Relaxed point defects in CdC5O5N2H5 (P21/c)

Each is one defect in a periodic cell, named by the atoms that it adds and removes. Nearby atoms may have rearranged, and its site needn't be the most stable one. Unless it was free, the lattice is the bulk crystal's, which may come from another functional.

In in place of one Cd atom (C40Cd7H40InN16O40, charge -1), loosely relaxed in HSE06:
144
Lattice="10.2587 -6.2463 0.1131 -10.2587 -6.2463 -0.1131 -1.6836 -6.2463 -10.9596" pbc="T T T"
O -2.802 -14.107 -10.952
H -8.363 -10.704 -11.006
C -6.231 -14.125 -10.887
H 1.912 -10.745 -10.851
H 4.998 -14.331 -10.849
O -2.939 -8.135 -10.81
C 3.94 -14.175 -10.725
C -5.193 -11.144 -10.65
C -2.149 -15.141 -10.621
C 5.09 -11.141 -10.523
C -2.299 -9.147 -10.447
N -6.446 -11.054 -10.14
H -4.322 -11.317 -10.044
N 3.838 -11.065 -10.004
C 1.959 -13.95 -9.929
H 5.959 -11.326 -9.916
C 2.07 -7.936 -9.868
N -6.84 -14.258 -9.731
O -2.358 -15.826 -9.603
N 3.269 -14.186 -9.597
In -11.302 -11.836 -9.588
H -3.087 -13.266 -9.441
O -2.531 -9.798 -9.399
H -3.425 -7.132 -9.298
O -0.246 -13.568 -9.2
H -6.719 -11.071 -9.155
H 3.574 -11.093 -9.019
O -0.111 -8.203 -9.006
C 0.943 -13.863 -8.883
Cd -0.989 -11.432 -8.875
O -8.968 -11.168 -8.902
C 1.111 -8.055 -8.76
O -2.979 -12.637 -8.697
O 1.319 -11.009 -8.61
O -3.393 -6.463 -8.595
H -3.947 -9.554 -8.414
H 6.544 -9.561 -8.311
H -3.756 -12.663 -8.104
H -4.177 -6.56 -8.018
O -4.702 -9.519 -7.786
O 1.307 -14.091 -7.698
C -8.658 -10.886 -7.729
O 5.829 -9.531 -7.635
O 1.585 -7.983 -7.59
Cd -6.758 -8.451 -7.498
C 1.714 -10.805 -7.436
O -7.459 -10.6 -7.367
Cd 3.798 -8.439 -7.418
H -0.874 -8.085 -7.436
H -0.83 -14.169 -7.22
O -5.139 -12.824 -7.056
O 2.927 -10.573 -7.134
H -4.568 -10.182 -7.079
H 5.879 -10.298 -7.037
O -5.457 -6.642 -7
N -0.765 -4.852 -6.99
N -0.615 -11.052 -6.692
C -9.719 -10.891 -6.73
H -3.299 -8.303 -6.605
N -1.192 -7.976 -6.454
H -3.226 -14.46 -6.386
C 0.706 -10.855 -6.374
N -1.119 -14.147 -6.244
C -5.384 -12.195 -6
C -2.456 -8.082 -5.978
C -1.463 -4.798 -5.881
C -2.377 -14.262 -5.758
C 4.671 -12.251 -5.819
H -2.527 -4.935 -5.777
O -4.837 -11.121 -5.654
C -1.281 -11.014 -5.561
H 0.685 -7.564 -5.55
O 5.312 -11.22 -5.506
H -2.341 -11.137 -5.429
C -0.376 -7.696 -5.424
H 0.778 -13.791 -5.344
O -7.243 -7.599 -5.287
O 3.28 -7.626 -5.281
C 0.613 -4.468 -5.263
C -0.281 -13.928 -5.214
C 0.817 -10.702 -5.022
C -6.616 -6.569 -4.936
C 3.821 -6.552 -4.932
N -0.664 -4.561 -4.819
C -2.369 -7.863 -4.632
H 1.447 -4.284 -4.609
N -0.443 -10.8 -4.532
H 1.672 -10.516 -4.398
C 7.993 -7.865 -4.293
N -1.058 -7.616 -4.305
N -0.946 -13.898 -4.082
H -7.516 -8.606 -3.943
H 2.895 -8.526 -3.911
O -4.582 -8.22 -3.885
O -6.763 -5.955 -3.854
O 3.573 -5.923 -3.878
H -0.985 -4.517 -3.856
C -3.38 -7.927 -3.579
H -0.724 -10.799 -3.545
Cd -5.344 -10.337 -3.49
O 5.774 -8.184 -3.548
Cd 4.925 -10.342 -3.395
O -3.092 -10.865 -3.278
O -7.418 -9.327 -3.286
O -3.079 -4.608 -3.292
O 2.958 -9.187 -3.188
C 6.983 -7.93 -3.24
H 2.124 -5.987 -2.869
H 2.126 -12.296 -2.714
H 2.157 -9.119 -2.618
H 2.123 -3.019 -2.505
O -3.006 -7.688 -2.404
O 1.329 -5.962 -2.301
O 1.374 -12.249 -2.086
C -2.66 -11.031 -2.11
O 7.368 -7.723 -2.065
Cd -0.721 -7.096 -2.148
C -2.666 -4.777 -2.116
H -5.209 -7.624 -1.889
O -1.433 -11.235 -1.843
O 0.696 -8.81 -1.777
H 5.084 -7.712 -1.784
O -1.445 -4.976 -1.829
Cd 9.634 -7.149 -1.734
H 1.455 -5.339 -1.559
H 1.52 -11.504 -1.469
O 0.772 -2.729 -1.434
N -4.978 -4.553 -1.334
N 5.289 -4.556 -1.197
H 2.69 -7.364 -0.955
C -3.652 -4.741 -1.04
N -5.453 -7.699 -0.905
H -7.596 -7.61 -0.933
C 6.622 -4.738 -0.91
N 4.797 -7.699 -0.802
C 0.667 -9.335 -0.628
C -6.697 -7.741 -0.358
C 0.526 -3.398 -0.403
C 3.537 -7.557 -0.322
O 1.484 -10.191 -0.248
C -5.623 -4.596 -0.192
H -3.487 -7.917 -0.108
C 4.654 -4.61 -0.05
O 1.133 -4.446 -0.071

Ag in place of one Cd atom (AgC40Cd7H40N16O40, charge -1), loosely relaxed in r2SCAN+rVV10:
144
Lattice="10.2587 -6.2463 0.1131 -10.2587 -6.2463 -0.1131 -1.6836 -6.2463 -10.9596" pbc="T T T"
C -6.289 -14.135 -10.961
O -2.792 -14.133 -10.934
H -8.389 -10.724 -10.917
O -2.859 -8.094 -10.905
C 3.955 -14.166 -10.811
H 1.891 -10.686 -10.823
C -2.263 -15.236 -10.565
C -5.198 -11.128 -10.565
C 5.074 -11.149 -10.475
C -2.227 -9.109 -10.508
C -8.272 -14.005 -10.095
N -6.454 -11.02 -10.051
C 1.97 -13.964 -9.969
H -4.326 -11.283 -9.952
N 3.819 -11.022 -9.957
H 5.948 -11.324 -9.866
N -6.928 -14.16 -9.805
N 3.304 -14.157 -9.663
O -2.562 -15.846 -9.517
H -3.1 -13.265 -9.471
O -2.44 -9.71 -9.419
H -3.251 -7.124 -9.443
O -0.238 -13.597 -9.201
O -0.24 -7.658 -9.181
H -6.726 -11.009 -9.062
H 3.562 -11 -8.963
C 0.981 -13.844 -8.899
Cd -1.009 -11.455 -8.901
C 0.991 -7.747 -8.899
Ag -1.079 -5.231 -8.864
O -2.983 -12.647 -8.71
O -8.876 -10.913 -8.699
O -3.154 -6.482 -8.714
O 1.233 -10.889 -8.645
H -3.845 -9.495 -8.402
H 6.384 -9.511 -8.323
H -3.956 -6.49 -8.154
H -3.784 -12.638 -8.14
O -4.641 -9.51 -7.821
O 1.388 -13.98 -7.708
O 5.621 -9.521 -7.691
O 1.442 -7.834 -7.709
C -8.544 -10.74 -7.508
C 1.633 -10.731 -7.455
Cd -6.659 -8.377 -7.549
Cd 3.649 -8.351 -7.481
H -0.933 -7.813 -7.508
H -0.929 -14.124 -7.424
O 2.856 -10.503 -7.154
O -5.217 -12.786 -7.118
O -7.326 -10.484 -7.134
H -4.516 -10.167 -7.1
O 4.91 -12.791 -6.959
H 5.745 -10.206 -7.001
N -0.691 -11.008 -6.693
N -0.64 -4.75 -6.671
H -3.316 -14.434 -6.55
H -3.325 -8.123 -6.615
C -9.569 -10.825 -6.467
N -1.203 -7.84 -6.504
N -1.196 -14.133 -6.432
C 0.642 -10.821 -6.383
C -5.416 -12.187 -6.024
C -2.459 -7.967 -5.995
C -2.454 -14.259 -5.927
C 4.739 -12.192 -5.863
O -4.803 -11.148 -5.653
H 0.715 -7.525 -5.615
H 0.725 -13.816 -5.541
O 5.353 -11.148 -5.51
C -1.348 -11.014 -5.548
C -0.344 -7.665 -5.472
C -1.295 -4.742 -5.53
C -0.336 -13.951 -5.402
H -2.409 -11.148 -5.409
O -7.169 -7.591 -5.363
H -2.358 -4.868 -5.394
O 3.191 -7.594 -5.308
C 0.774 -10.722 -5.021
C -6.556 -6.552 -4.995
C 0.819 -4.476 -4.989
C 3.788 -6.544 -4.944
C -2.33 -7.873 -4.631
N -0.487 -10.84 -4.517
C 7.934 -7.904 -4.451
N -0.442 -4.577 -4.484
H 1.64 -10.566 -4.398
H 1.684 -4.333 -4.366
N -0.992 -13.954 -4.256
N -0.996 -7.678 -4.323
H -7.42 -8.565 -3.961
H 2.852 -8.548 -3.869
O -4.541 -8.241 -3.87
O -6.731 -5.962 -3.892
O 3.589 -5.947 -3.849
O 5.721 -8.257 -3.685
C -3.319 -7.993 -3.564
H -0.751 -10.875 -3.523
Cd -5.306 -10.373 -3.497
H -0.712 -4.597 -3.495
Cd 4.931 -10.39 -3.351
C 6.943 -8.016 -3.383
O -3.092 -10.978 -3.256
O -7.266 -9.196 -3.219
O -3.088 -4.731 -3.227
O 2.961 -9.197 -3.138
H 2.092 -12.346 -2.757
H 2.143 -6.093 -2.845
H -8.076 -9.254 -2.658
H 2.143 -9.217 -2.579
O -2.919 -7.85 -2.373
O 1.344 -6.072 -2.272
O 1.29 -12.322 -2.19
O 7.348 -7.868 -2.194
C -2.677 -11.139 -2.07
Cd -0.664 -7.23 -2.128
H -5.229 -7.728 -2.012
C -2.675 -4.871 -2.04
H 5.037 -7.766 -1.871
Cd 9.595 -7.282 -1.938
O -1.452 -11.381 -1.791
O 0.699 -9.03 -1.658
O -1.45 -5.098 -1.741
O 0.744 -2.851 -1.582
H 1.39 -11.646 -1.471
H 1.473 -5.437 -1.532
N -4.999 -4.592 -1.265
N 5.269 -4.588 -1.174
H -7.618 -7.493 -1.099
N -5.482 -7.719 -1.019
H 2.645 -7.466 -0.99
C -3.661 -4.773 -0.966
N 4.773 -7.741 -0.879
C 6.604 -4.792 -0.876
C 0.505 -9.609 -0.539
C -6.741 -7.644 -0.493
C 0.546 -3.443 -0.485
C 3.514 -7.618 -0.371
H -3.542 -7.997 -0.156
O 1.127 -10.623 -0.148
C -5.643 -4.6 -0.112
O 1.166 -4.475 -0.103
H 6.699 -8.059 0.004
C 4.632 -4.584 -0.018

Ag in place of one Cd atom (AgC40Cd7H40N16O40, atomic moments summing to 1 μB), loosely relaxed in r2SCAN+rVV10:
144
Lattice="10.2587 -6.2463 0.1131 -10.2587 -6.2463 -0.1131 -1.6836 -6.2463 -10.9596" pbc="T T T"
O -2.824 -14.165 -10.898
C -6.289 -14.123 -10.948
H -8.355 -10.684 -10.946
C 3.955 -14.137 -10.825
H 1.864 -10.671 -10.831
O -2.788 -7.978 -10.813
C -5.166 -11.121 -10.618
C -2.274 -15.22 -10.462
C 5.049 -11.112 -10.465
C -2.201 -9.035 -10.448
C -8.273 -13.976 -10.086
N -6.417 -10.996 -10.09
C 1.973 -13.943 -9.977
H -4.291 -11.277 -10.009
N 3.792 -10.987 -9.954
H 5.92 -11.277 -9.85
N -6.931 -14.135 -9.794
N 3.308 -14.131 -9.674
H -3.142 -13.237 -9.43
O -2.417 -9.636 -9.359
H -2.97 -6.901 -9.445
O -2.509 -15.746 -9.349
O -0.236 -13.608 -9.181
O -0.235 -7.541 -9.164
H -6.656 -10.969 -9.094
H 3.531 -10.964 -8.961
C 0.989 -13.852 -8.898
Cd -1.016 -11.454 -8.897
Ag -11.187 -11.269 -8.943
C 0.995 -7.675 -8.889
O -9.06 -10.829 -8.771
O -2.936 -6.164 -8.792
O -3.016 -12.592 -8.698
O 1.221 -10.875 -8.644
H -3.872 -9.511 -8.383
H 6.376 -9.45 -8.257
H -3.802 -12.596 -8.106
H -3.647 -6.281 -8.13
O -4.699 -9.585 -7.85
O 1.403 -14.025 -7.713
O 5.585 -9.512 -7.669
O 1.44 -7.757 -7.697
C -8.629 -10.729 -7.566
Cd -6.601 -8.316 -7.6
C 1.629 -10.743 -7.453
Cd 3.629 -8.357 -7.467
H -0.905 -7.873 -7.482
H -0.918 -14.123 -7.41
O -7.407 -10.494 -7.312
O 2.854 -10.516 -7.153
O -5.24 -12.783 -7.09
H -4.558 -10.191 -7.086
O -5.177 -6.552 -7.093
H 5.726 -10.175 -6.958
N -0.693 -11.049 -6.688
N -0.674 -4.854 -6.734
H -3.312 -8.179 -6.602
H -3.309 -14.443 -6.53
C -9.611 -10.882 -6.506
N -1.182 -7.916 -6.481
N -1.181 -14.165 -6.417
C 0.641 -10.856 -6.381
C -5.452 -12.188 -5.999
C -2.445 -8.03 -5.98
C -2.442 -14.286 -5.909
C 4.842 -12.195 -5.898
O -4.875 -11.123 -5.64
H 0.735 -7.627 -5.579
C -1.368 -4.862 -5.612
H 0.739 -13.836 -5.529
C -1.348 -11.059 -5.543
O 5.427 -11.139 -5.528
H -2.431 -5.016 -5.501
C -0.321 -13.98 -5.386
H -2.409 -11.195 -5.401
C -0.328 -7.751 -5.444
O -7.091 -7.597 -5.442
O 3.175 -7.62 -5.281
C -6.49 -6.552 -5.062
C 0.771 -10.759 -5.018
C 0.738 -4.52 -5.029
C 3.761 -6.563 -4.917
C -2.323 -7.935 -4.614
N -0.534 -4.659 -4.564
N -0.488 -10.883 -4.511
H 1.637 -10.598 -4.398
C 7.951 -7.936 -4.433
H 1.581 -4.324 -4.386
N -0.989 -7.756 -4.299
N -0.974 -13.988 -4.239
H -7.435 -8.56 -4.016
O -6.706 -5.96 -3.969
H 2.825 -8.564 -3.857
O -4.544 -8.258 -3.853
O 3.548 -5.963 -3.827
O 5.732 -8.246 -3.664
H -0.826 -4.687 -3.573
H -0.757 -10.908 -3.518
Cd -5.33 -10.377 -3.477
C -3.32 -8.029 -3.548
Cd 4.932 -10.376 -3.385
C 6.959 -8.029 -3.362
O -7.347 -9.258 -3.329
O -3.097 -4.755 -3.291
O -3.102 -11.006 -3.246
O 2.952 -9.219 -3.133
H 2.113 -12.332 -2.804
H 2.106 -6.123 -2.828
H -8.101 -9.218 -2.698
H 2.157 -9.258 -2.558
O -2.918 -7.878 -2.357
O 1.315 -12.322 -2.229
O 7.364 -7.889 -2.172
O 1.311 -6.13 -2.246
C -2.691 -11.136 -2.056
Cd -0.676 -7.292 -2.103
C -2.67 -4.895 -2.108
H -5.221 -7.724 -1.999
H 5.033 -7.746 -1.884
Cd 9.588 -7.256 -1.912
O -1.464 -11.369 -1.762
O -1.44 -5.131 -1.834
O 0.734 -2.817 -1.554
H 1.427 -11.684 -1.493
O 0.7 -9.139 -1.537
H 1.404 -5.456 -1.535
N -4.98 -4.59 -1.303
N 5.251 -4.574 -1.171
H -7.619 -7.492 -1.095
N -5.482 -7.715 -1.008
H 2.643 -7.441 -0.995
C -3.64 -4.782 -1.019
N 4.771 -7.718 -0.891
C 6.586 -4.769 -0.867
C -6.741 -7.63 -0.487
C 0.525 -3.412 -0.46
C 0.452 -9.668 -0.42
C 3.513 -7.598 -0.379
H -3.543 -7.988 -0.141
C -5.613 -4.577 -0.146
O 1.104 -4.476 -0.103
O 1.014 -10.729 -0.006
H 6.7 -8.022 -0.01
C 4.607 -4.563 -0.019

B in place of one C atom (BC39Cd8H40N16O40, charge -1), loosely relaxed in r2SCAN+rVV10:
144
Lattice="10.2587 -6.2463 0.1131 -10.2587 -6.2463 -0.1131 -1.6836 -6.2463 -10.9596" pbc="T T T"
O -2.8 -14.256 -10.853
C -6.301 -14.152 -10.948
O -2.776 -8.019 -10.858
C 3.942 -14.169 -10.84
H 1.893 -10.703 -10.789
C -5.237 -11.106 -10.579
C -2.217 -15.312 -10.477
C -2.184 -9.066 -10.481
C 5.074 -11.155 -10.42
C -8.286 -13.947 -10.1
N -6.508 -10.974 -10.111
C 1.956 -13.964 -10.004
H -4.388 -11.247 -9.932
N 3.818 -11.028 -9.909
N -6.951 -14.139 -9.799
H 5.937 -11.332 -9.797
N 3.288 -14.155 -9.696
O -2.425 -15.897 -9.382
H -3.141 -13.301 -9.418
O -2.386 -9.653 -9.382
H -3.154 -7.045 -9.351
O -0.254 -13.609 -9.233
O -0.237 -7.375 -9.204
H -6.793 -10.904 -9.123
C 0.973 -13.836 -8.928
Cd -1.044 -11.479 -8.906
H 3.561 -11.012 -8.912
C 0.99 -7.594 -8.908
Cd -1.094 -5.25 -8.908
O -9.103 -10.853 -8.823
O -3.023 -12.643 -8.696
O 1.167 -10.851 -8.67
O -3.055 -6.395 -8.628
H -3.848 -9.512 -8.373
H 6.359 -9.518 -8.163
H -3.822 -12.616 -8.121
H -3.924 -6.395 -8.044
O -4.687 -9.609 -7.869
O 1.384 -13.95 -7.74
O 1.408 -7.731 -7.722
C -8.669 -10.688 -7.645
O 5.601 -9.476 -7.551
Cd -6.577 -8.234 -7.564
C 1.588 -10.713 -7.483
Cd 3.652 -8.354 -7.479
H -0.935 -14.112 -7.416
O -7.446 -10.432 -7.373
H -0.975 -7.829 -7.438
O 2.809 -10.479 -7.194
O 5.091 -12.795 -7.131
O -5.259 -12.749 -7.113
H -4.543 -10.198 -7.097
H 5.675 -10.151 -6.765
N -0.723 -11.014 -6.689
N -0.712 -4.758 -6.729
C -9.635 -10.804 -6.55
H -3.319 -14.434 -6.516
H -3.362 -8.092 -6.525
N -1.192 -14.132 -6.422
C 0.616 -10.827 -6.398
N -1.225 -7.866 -6.441
C -5.451 -12.177 -6.007
B 4.863 -12.146 -5.972
C -2.448 -14.255 -5.905
C -2.477 -7.991 -5.916
O -4.85 -11.137 -5.617
O 5.478 -11.01 -5.573
H 0.711 -7.576 -5.579
C -1.356 -4.777 -5.578
H 0.739 -13.82 -5.547
C -1.359 -11.03 -5.533
C -0.323 -13.954 -5.399
H -2.418 -11.165 -5.377
C -0.347 -7.71 -5.421
O -7.131 -7.628 -5.382
H -2.42 -4.91 -5.436
O 3.162 -7.6 -5.316
C -6.494 -6.562 -5.052
C 0.773 -4.465 -5.076
C 0.77 -10.742 -5.036
C 3.76 -6.558 -4.932
C -2.32 -7.916 -4.554
N -0.482 -4.601 -4.558
N -0.483 -10.865 -4.513
H 1.644 -4.297 -4.463
H 1.65 -10.608 -4.429
C 7.957 -7.907 -4.431
N -0.98 -7.734 -4.264
N -0.965 -13.963 -4.246
H -7.372 -8.562 -4.035
H 2.871 -8.587 -3.874
O -6.716 -6.013 -3.914
O 3.564 -5.979 -3.827
O -4.509 -8.287 -3.746
O 5.755 -8.22 -3.619
H -0.739 -4.622 -3.567
H -0.736 -10.898 -3.518
Cd 5.009 -10.455 -3.489
Cd -5.314 -10.412 -3.452
C -3.287 -8.037 -3.466
O -7.275 -9.241 -3.309
C 6.983 -8.002 -3.341
O -3.077 -11.018 -3.203
O -2.984 -4.755 -3.222
O 3.011 -9.224 -3.14
H 2.165 -12.399 -2.871
H 2.131 -6.127 -2.852
H -8.063 -9.247 -2.725
H 2.199 -9.269 -2.589
O 1.346 -12.354 -2.299
O -2.862 -7.891 -2.282
O 1.324 -6.095 -2.287
O 7.41 -7.864 -2.157
Cd -0.645 -7.277 -2.057
C -2.659 -11.156 -2.016
H -5.225 -7.761 -2.01
C -2.627 -4.901 -2.021
H 5.028 -7.809 -1.908
Cd 9.642 -7.274 -1.931
O -1.432 -11.382 -1.726
O -1.417 -5.152 -1.672
H 1.465 -11.699 -1.578
O 0.721 -9.103 -1.584
H 1.447 -5.449 -1.555
O 0.753 -2.854 -1.581
N -4.974 -4.588 -1.341
H -7.609 -7.444 -1.122
N 5.284 -4.605 -1.125
N -5.484 -7.729 -1.015
H 2.636 -7.482 -1.029
C -3.652 -4.779 -0.986
N 4.763 -7.755 -0.912
C 6.62 -4.803 -0.824
C 0.508 -9.693 -0.488
C -6.742 -7.605 -0.503
C 0.548 -3.445 -0.485
C 3.503 -7.63 -0.408
C -5.656 -4.566 -0.209
O 1.089 -10.748 -0.116
H -3.558 -8.045 -0.134
O 1.14 -4.496 -0.114
H -6.72 -4.427 -0.095
H 6.686 -8.06 -0.022
C 4.636 -4.597 0.025

B in place of one C atom (BC39Cd8H40N16O40, charge +1), loosely relaxed in r2SCAN+rVV10:
144
Lattice="10.2587 -6.2463 0.1131 -10.2587 -6.2463 -0.1131 -1.6836 -6.2463 -10.9596" pbc="T T T"
H -8.401 -10.663 -11.003
C -6.282 -14.167 -10.895
O -2.802 -14.214 -10.861
O -2.858 -8.087 -10.873
H 1.91 -10.682 -10.781
C -5.225 -11.154 -10.605
C -2.191 -15.246 -10.468
C -2.238 -9.112 -10.472
C 5.094 -11.118 -10.428
C -8.276 -13.94 -10.069
C 1.97 -13.925 -10.069
N -6.489 -11.019 -10.11
H -4.366 -11.334 -9.98
N 3.316 -14.134 -9.851
N 3.84 -10.991 -9.912
N -6.945 -14.137 -9.756
H 5.969 -11.267 -9.818
H -3.009 -7.053 -9.527
O -2.386 -15.814 -9.36
H -3.139 -13.253 -9.437
O -2.417 -9.668 -9.356
O -0.232 -7.3 -9.205
O -0.183 -13.603 -9.144
H -6.768 -11.029 -9.125
Cd -11.256 -11.409 -8.988
C 1.062 -13.811 -8.927
Cd -1.01 -11.463 -8.875
H 3.582 -10.967 -8.918
C 0.985 -7.554 -8.894
O -2.922 -6.419 -8.777
O -3.014 -12.611 -8.702
O -9.001 -10.763 -8.742
O 1.218 -10.829 -8.633
H -3.798 -15.611 -8.409
H -3.793 -9.55 -8.341
H -3.773 -6.411 -8.288
H -3.81 -12.595 -8.124
O 1.558 -13.925 -7.765
O -4.596 -9.546 -7.765
Cd -6.495 -8.378 -7.848
O 5.643 -9.447 -7.743
O 1.384 -7.684 -7.701
H -0.865 -14.037 -7.49
C -8.603 -10.661 -7.546
C 1.627 -10.699 -7.445
Cd 3.606 -8.329 -7.443
H -0.983 -7.792 -7.447
O 4.969 -12.722 -7.281
O -7.393 -10.396 -7.217
O -5.261 -12.772 -7.082
O 2.851 -10.461 -7.144
H -4.52 -10.196 -7.027
H 5.883 -9.802 -6.869
N -0.696 -11.004 -6.672
N -0.682 -4.687 -6.687
H -3.276 -14.203 -6.625
H -3.38 -8.081 -6.577
N -1.14 -14.079 -6.494
C -9.601 -10.833 -6.488
N -1.248 -7.842 -6.454
B 5.049 -11.835 -6.387
C 0.64 -10.833 -6.369
C -2.404 -14.149 -5.998
C -5.46 -12.189 -5.982
C -2.51 -7.961 -5.952
H 0.782 -13.894 -5.606
O -4.872 -11.137 -5.605
H 0.684 -7.604 -5.562
C -0.281 -13.982 -5.453
C -1.346 -11.026 -5.524
O 5.261 -10.98 -5.486
C -1.334 -4.749 -5.539
H -2.408 -11.15 -5.381
O -6.965 -7.781 -5.378
C -0.378 -7.724 -5.422
H -2.399 -4.836 -5.398
O 3.168 -7.622 -5.27
C 0.78 -10.76 -5.005
C 0.797 -4.619 -5.01
C 3.761 -6.573 -4.896
C -2.273 -14.104 -4.632
C -2.368 -7.916 -4.586
N -0.48 -10.878 -4.494
C -6.753 -7.058 -4.485
N -0.465 -4.704 -4.504
H 1.649 -10.573 -4.394
H 1.67 -4.679 -4.386
N -0.934 -13.992 -4.304
N -1.029 -7.764 -4.275
H -7.817 -9.3 -4.014
H 2.848 -8.65 -3.932
O -4.585 -8.291 -3.809
O 5.748 -8.135 -3.811
O 3.565 -5.989 -3.792
O -6.625 -6.281 -3.618
H -0.751 -10.909 -3.501
C -3.355 -8.045 -3.518
C 6.974 -7.949 -3.473
H -0.725 -4.774 -3.51
Cd -5.294 -10.438 -3.432
Cd 5.053 -10.249 -3.381
O -3.062 -4.734 -3.262
O -3.07 -11.02 -3.21
O 2.957 -9.355 -3.245
O -7.379 -9.291 -3.155
H 2.094 -6.154 -2.805
H 1.877 -12.162 -2.671
H 2.235 -9.285 -2.576
H 2.131 -3.131 -2.384
O -2.951 -7.909 -2.329
O 7.355 -7.869 -2.271
O 1.253 -6.076 -2.302
Cd -0.697 -7.317 -2.08
C -2.667 -4.899 -2.068
O 1.255 -12.407 -1.973
C -2.651 -11.156 -2.023
H -5.176 -7.789 -1.952
H 4.9 -7.637 -2.041
Cd 9.56 -7.333 -1.943
O -1.454 -5.167 -1.768
O -1.426 -11.4 -1.735
O 0.762 -9.074 -1.564
O 0.709 -2.902 -1.561
H 1.381 -5.477 -1.53
H 1.29 -11.7 -1.272
N -4.995 -4.572 -1.323
H -7.583 -7.445 -1.097
N 5.293 -4.591 -1.128
N -5.457 -7.75 -0.968
N 4.677 -7.671 -1.041
H 2.547 -7.372 -1.025
C -3.665 -4.788 -1.007
C 6.63 -4.782 -0.831
C 0.551 -9.626 -0.452
C -6.72 -7.614 -0.474
C 3.447 -7.55 -0.461
C 0.499 -3.487 -0.463
H 6.642 -8.023 -0.259
C -5.658 -4.57 -0.182
O 1.155 -10.662 -0.051
H -3.539 -8.069 -0.071
C 5.593 -7.878 -0.065
O 1.106 -4.528 -0.09
C 4.652 -4.575 0.025

B in place of one C atom (BC39Cd8H40N16O40, atomic moments summing to 0.7 μB), loosely relaxed in r2SCAN+rVV10:
144
Lattice="10.2587 -6.2463 0.1131 -10.2587 -6.2463 -0.1131 -1.6836 -6.2463 -10.9596" pbc="T T T"
H -8.405 -10.678 -11.011
O -2.815 -14.263 -10.855
C -6.305 -14.157 -10.928
O -2.814 -8.046 -10.861
H 1.89 -10.692 -10.81
C -5.23 -11.132 -10.58
C -2.217 -15.311 -10.479
C -2.204 -9.082 -10.475
C 5.071 -11.14 -10.428
C -8.295 -13.953 -10.086
N -6.496 -11.004 -10.095
C 1.964 -13.954 -10.028
H -4.375 -11.291 -9.944
N 3.812 -11.015 -9.922
N 3.303 -14.152 -9.753
N -6.96 -14.143 -9.783
H 5.937 -11.31 -9.809
O -2.421 -15.905 -9.385
H -3.134 -13.292 -9.425
O -2.391 -9.658 -9.368
H -3.099 -7.065 -9.443
O -0.229 -13.615 -9.2
O -0.25 -7.359 -9.205
H -6.773 -10.971 -9.106
Cd -11.294 -11.465 -9.008
C 1.005 -13.839 -8.929
Cd -1.019 -11.474 -8.895
H 3.545 -10.993 -8.93
C 0.973 -7.597 -8.903
O -9.053 -10.841 -8.777
O -3.011 -12.632 -8.707
O -2.995 -6.422 -8.707
O 1.209 -10.864 -8.648
H -3.83 -9.532 -8.372
H 6.391 -9.48 -8.239
H -3.804 -12.612 -8.126
H -3.814 -6.443 -8.143
O -4.665 -9.616 -7.854
O 1.445 -13.967 -7.749
Cd -6.575 -8.33 -7.677
O 1.377 -7.742 -7.713
C -8.64 -10.696 -7.589
O 5.63 -9.409 -7.629
C 1.623 -10.723 -7.461
Cd 3.614 -8.33 -7.467
H -0.896 -14.092 -7.438
H -0.964 -7.849 -7.428
O -7.418 -10.444 -7.294
O 2.848 -10.487 -7.167
O -5.262 -12.757 -7.108
O 5.046 -12.84 -7.122
H -4.531 -10.211 -7.081
H 5.715 -10.042 -6.869
N -0.701 -11.023 -6.692
N -0.705 -4.764 -6.709
H -3.293 -14.373 -6.565
C -9.628 -10.823 -6.517
H -3.357 -8.135 -6.545
N -1.164 -14.118 -6.445
C 0.634 -10.834 -6.389
N -1.226 -7.882 -6.434
B 4.965 -12.061 -6.091
C -5.453 -12.181 -6.004
C -2.426 -14.223 -5.943
C -2.485 -8.006 -5.926
H 0.759 -13.831 -5.557
O -4.849 -11.138 -5.621
H 0.701 -7.58 -5.551
C -1.351 -4.782 -5.558
C -1.349 -11.032 -5.542
O 5.414 -10.985 -5.523
C -0.302 -13.955 -5.412
H -2.409 -11.168 -5.397
O -7.13 -7.662 -5.402
C -0.359 -7.716 -5.406
H -2.413 -4.912 -5.415
O 3.157 -7.601 -5.302
C 0.777 -10.736 -5.026
C 0.776 -4.495 -5.041
C -6.587 -6.647 -4.947
C 3.761 -6.558 -4.924
C -2.341 -7.917 -4.563
N -0.482 -10.858 -4.516
C 7.972 -7.882 -4.467
N -0.482 -4.619 -4.531
H 1.645 -10.57 -4.409
H 1.644 -4.355 -4.419
N -0.951 -13.956 -4.263
N -1.006 -7.732 -4.255
H -7.458 -8.678 -3.941
H 2.858 -8.593 -3.895
O -6.695 -6.029 -3.881
O -4.554 -8.274 -3.779
O 3.568 -5.979 -3.819
O 5.745 -8.185 -3.708
H -0.745 -10.884 -3.523
Cd -5.29 -10.433 -3.452
C -3.328 -8.028 -3.489
H -0.744 -4.65 -3.54
Cd 5.021 -10.352 -3.418
C 6.973 -7.977 -3.405
O -3.056 -11 -3.209
O -7.307 -9.299 -3.204
O 2.987 -9.261 -3.184
O -3.025 -4.728 -3.228
H 2.088 -12.343 -2.757
H 2.108 -6.127 -2.845
H 2.208 -9.266 -2.585
H 2.149 -3.067 -2.513
O -2.914 -7.876 -2.304
O 1.298 -6.094 -2.286
O 1.29 -12.333 -2.194
O 7.374 -7.855 -2.211
Cd -0.672 -7.29 -2.059
C -2.65 -11.145 -2.019
H -5.219 -7.773 -1.989
H 4.995 -7.729 -1.958
C -2.646 -4.893 -2.033
Cd 9.594 -7.292 -1.942
O -1.427 -11.385 -1.723
O -1.432 -5.149 -1.711
O 0.737 -9.083 -1.575
O 0.73 -2.855 -1.575
H 1.402 -11.679 -1.461
H 1.426 -5.454 -1.55
N -4.986 -4.586 -1.313
H -7.614 -7.462 -1.107
N 5.289 -4.594 -1.137
N -5.485 -7.738 -0.997
N 4.742 -7.716 -0.961
H 2.615 -7.43 -1.031
C -3.657 -4.784 -0.985
C 6.623 -4.79 -0.832
C 0.53 -9.669 -0.477
C -6.745 -7.614 -0.49
C 0.533 -3.449 -0.477
C 3.493 -7.595 -0.429
C -5.659 -4.575 -0.177
O 1.129 -10.714 -0.094
H -3.561 -8.05 -0.11
H 6.679 -8.046 -0.108
O 1.134 -4.495 -0.104
C 4.633 -4.586 0.008
C 5.622 -7.906 0.052
